Relaxed surfaces of Co2ZnGa4Ge (P2)

Miller indices refer to the conventional cell with roughly a = 6.2 Å, b = 6.3 Å, c = 6.2 Å, beta = 90.3°. A slab's termination, or an adsorbate's site, needn't be the most stable one. Unless it was free, the lattice is the bulk crystal's, which may come from another functional.

A (111) slab (8 Co, 16 Ga, 4 Ge and 4 Zn atoms), relaxed in RPBE with the first 15 atoms held:
32
Lattice="9.0457 0 0 4.5206 7.8198 0 0 0 20.646" pbc="T T F"
Ga 1.385 1.273 8.88
Ga 7.656 1.213 8.966
Ga 4.459 4.702 9.628
Ga 6.781 6.479 9.844
Zn 11.304 6.474 9.841
Ge 4.593 0.468 9.972
Ga 10.392 3.876 10.674
Ga 7.695 3.803 10.779
Co 9.089 1.7 10.936
Ge 4.448 7.23 11.495
Co 5.895 5.197 11.615
Ga 2.26 1.342 11.708
Zn 6.783 1.343 11.709
Co 3.146 5.145 11.689
Ga 4.582 3.111 11.918
Ga 6.056 6.263 7.144
Ga 12.019 6.179 7.231
Ge 4.482 1.936 7.393
Co 4.586 4.345 7.37
Zn 2.189 3.576 7.712
Ga 6.853 3.591 7.751
Ga 9.094 5.621 8.037
Co 7.736 7.739 8.109
Co 10.338 7.784 8.064
Co 8.987 3.314 8.796
Co 4.47 0.655 12.156
Ga 10.475 6.609 12.508
Ga 7.647 6.525 12.565
Ga 8.977 2.786 13.266
Ga 2.335 3.709 13.535
Zn 6.706 3.784 13.594
Ge 4.547 5.407 13.811

A (111) slab (8 Co, 16 Ga, 4 Ge and 4 Zn atoms), relaxed in RPBE with the first 16 atoms held:
32
Lattice="9.0457 0 0 4.5206 7.8198 0 0 0 20.646" pbc="T T F"
Ga 6.056 6.263 5.894
Ga 12.019 6.179 5.981
Ge 4.482 1.936 6.143
Co 4.586 4.345 6.12
Zn 2.189 3.576 6.462
Ga 6.853 3.591 6.501
Ga 9.094 5.621 6.787
Co 10.338 7.784 6.814
Co 7.736 7.739 6.859
Co 8.987 3.314 7.546
Ga 1.385 1.273 7.63
Ga 7.656 1.213 7.716
Ga 4.459 4.702 8.378
Ga 6.781 6.479 8.594
Zn 11.304 6.474 8.591
Ge 4.593 0.468 8.722
Ga 7.573 3.767 9.437
Ga 10.484 3.865 9.37
Co 9.096 1.697 9.797
Ge 4.464 7.226 10.307
Co 3.165 5.195 10.436
Co 5.884 5.251 10.399
Ga 2.233 1.407 10.743
Co 4.483 0.664 10.934
Zn 6.839 1.439 10.905
Ga 4.61 3.103 10.868
Ga 10.5 6.653 11.244
Ga 7.672 6.543 11.31
Ga 9.006 2.903 12.021
Ga 2.32 3.88 12.346
Zn 6.781 3.978 12.395
Ge 4.545 5.513 12.607

A (111) slab (8 Co, 16 Ga, 4 Ge and 4 Zn atoms), relaxed in RPBE with the first 16 atoms held:
32
Lattice="9.0457 0 0 4.5206 7.8198 0 0 0 20.646" pbc="T T F"
Ge 4.547 5.407 5.585
Zn 6.706 3.784 5.802
Ga 2.335 3.709 5.861
Ga 8.977 2.786 6.13
Ga 7.647 6.525 6.831
Ga 10.475 6.609 6.888
Co 4.47 0.655 7.24
Ga 4.582 3.111 7.478
Ga 2.26 1.342 7.688
Zn 6.783 1.343 7.687
Co 3.146 5.145 7.707
Co 5.895 5.197 7.781
Ge 4.448 7.23 7.901
Co 9.089 1.7 8.46
Ga 7.695 3.803 8.617
Ga 10.392 3.876 8.722
Ge 4.56 0.345 9.459
Ga 6.745 6.415 9.633
Zn 11.313 6.439 9.59
Ga 4.452 4.672 9.763
Ga 7.643 1.299 10.611
Co 8.988 3.353 10.629
Ga 1.411 1.386 10.701
Co 7.722 7.752 11.339
Ga 9.096 5.647 11.418
Co 10.339 7.792 11.374
Zn 2.184 3.696 11.732
Ga 6.862 3.699 11.683
Ge 4.487 1.955 12.011
Co 4.586 4.383 12.035
Ga 12.053 6.248 12.193
Ga 6.022 6.328 12.319

A (111) slab with H added as an adsorbate (8 Co, 16 Ga, 4 Ge, 1 H and 4 Zn atoms), relaxed in RPBE with the first 16 atoms held:
33
Lattice="4.5206 7.8198 0 -4.5251 7.8198 0 0 0 20.646" pbc="T T F"
Ge 0.022 13.227 5.585
Zn 2.181 11.603 5.802
Ga -2.19 11.529 5.861
Ga -0.069 2.786 6.13
Ga -1.399 6.525 6.831
Ga 1.43 6.609 6.888
Co -0.055 8.475 7.24
Ga 0.057 10.931 7.478
Ga -2.265 9.162 7.688
Zn 2.258 9.163 7.687
Co -1.379 12.965 7.707
Co 1.37 13.017 7.781
Ge -0.077 15.05 7.901
Co 0.044 1.7 8.46
Ga -1.351 3.803 8.617
Ga 1.346 3.876 8.722
Ge 0.051 8.151 9.494
Ga -2.316 6.434 9.622
Zn 2.281 6.444 9.593
Ga -0.068 12.45 9.768
Ga 3.108 9.128 10.549
Co -0.078 3.364 10.62
Ga -3.128 9.215 10.685
Co -1.383 7.75 11.332
Ga 0.015 5.661 11.388
Co 1.371 7.768 11.42
Ga 2.306 11.502 11.666
Zn -2.373 11.493 11.762
Ge -0.08 9.722 12.029
Co 0.034 12.18 12.055
Ga 2.98 6.196 12.232
Ga -3.037 6.308 12.347
H 1.943 7.717 12.896

A (111) slab with H added as an adsorbate (8 Co, 16 Ga, 4 Ge, 1 H and 4 Zn atoms), relaxed in RPBE with the first 16 atoms held:
33
Lattice="4.5206 7.8198 0 -4.5251 7.8198 0 0 0 20.646" pbc="T T F"
Ge 0.022 13.227 5.585
Zn 2.181 11.603 5.802
Ga -2.19 11.529 5.861
Ga -0.069 2.786 6.13
Ga -1.399 6.525 6.831
Ga 1.43 6.609 6.888
Co -0.055 8.475 7.24
Ga 0.057 10.931 7.478
Ga -2.265 9.162 7.688
Zn 2.258 9.163 7.687
Co -1.379 12.965 7.707
Co 1.37 13.017 7.781
Ge -0.077 15.05 7.901
Co 0.044 1.7 8.46
Ga -1.351 3.803 8.617
Ga 1.346 3.876 8.722
Ge 0.023 8.153 9.499
Ga -2.298 6.44 9.614
Zn 2.291 6.455 9.588
Ga -0.073 12.464 9.767
Co -0.04 3.363 10.619
Ga 3.133 9.12 10.595
Ga -3.105 9.22 10.642
Ga 0.087 5.657 11.386
Co -1.403 7.724 11.388
Co 1.348 7.791 11.377
Zn -2.302 11.495 11.705
Ga 2.364 11.494 11.694
Ge 0.031 9.733 12.028
Co 0.081 12.178 12.05
Ga 3.01 6.23 12.243
Ga -3.033 6.258 12.319
H -1.898 7.643 12.904

A (111) slab with H added as an adsorbate (8 Co, 16 Ga, 4 Ge, 1 H and 4 Zn atoms), relaxed in RPBE with the first 16 atoms held:
33
Lattice="4.5206 7.8198 0 -4.5251 7.8198 0 0 0 20.646" pbc="T T F"
Ge 0.022 13.227 5.585
Zn 2.181 11.603 5.802
Ga -2.19 11.529 5.861
Ga -0.069 2.786 6.13
Ga -1.399 6.525 6.831
Ga 1.43 6.609 6.888
Co -0.055 8.475 7.24
Ga 0.057 10.931 7.478
Ga -2.265 9.162 7.688
Zn 2.258 9.163 7.687
Co -1.379 12.965 7.707
Co 1.37 13.017 7.781
Ge -0.077 15.05 7.901
Co 0.044 1.7 8.46
Ga -1.351 3.803 8.617
Ga 1.346 3.876 8.722
Ge 0.04 8.17 9.461
Ga -2.285 6.443 9.603
Zn 2.258 6.447 9.573
Ga -0.067 12.469 9.773
Co -0.058 3.361 10.631
Ga 3.122 9.121 10.599
Ga -3.118 9.209 10.698
Co -1.336 7.747 11.347
Ga 0.046 5.654 11.418
Co 1.312 7.787 11.374
Zn -2.34 11.515 11.734
Ga 2.334 11.513 11.693
Ge -0.031 9.757 11.969
Co 0.057 12.182 12.126
Ga 3.019 6.248 12.191
Ga -3.025 6.315 12.315
H -0.05 12.031 13.634
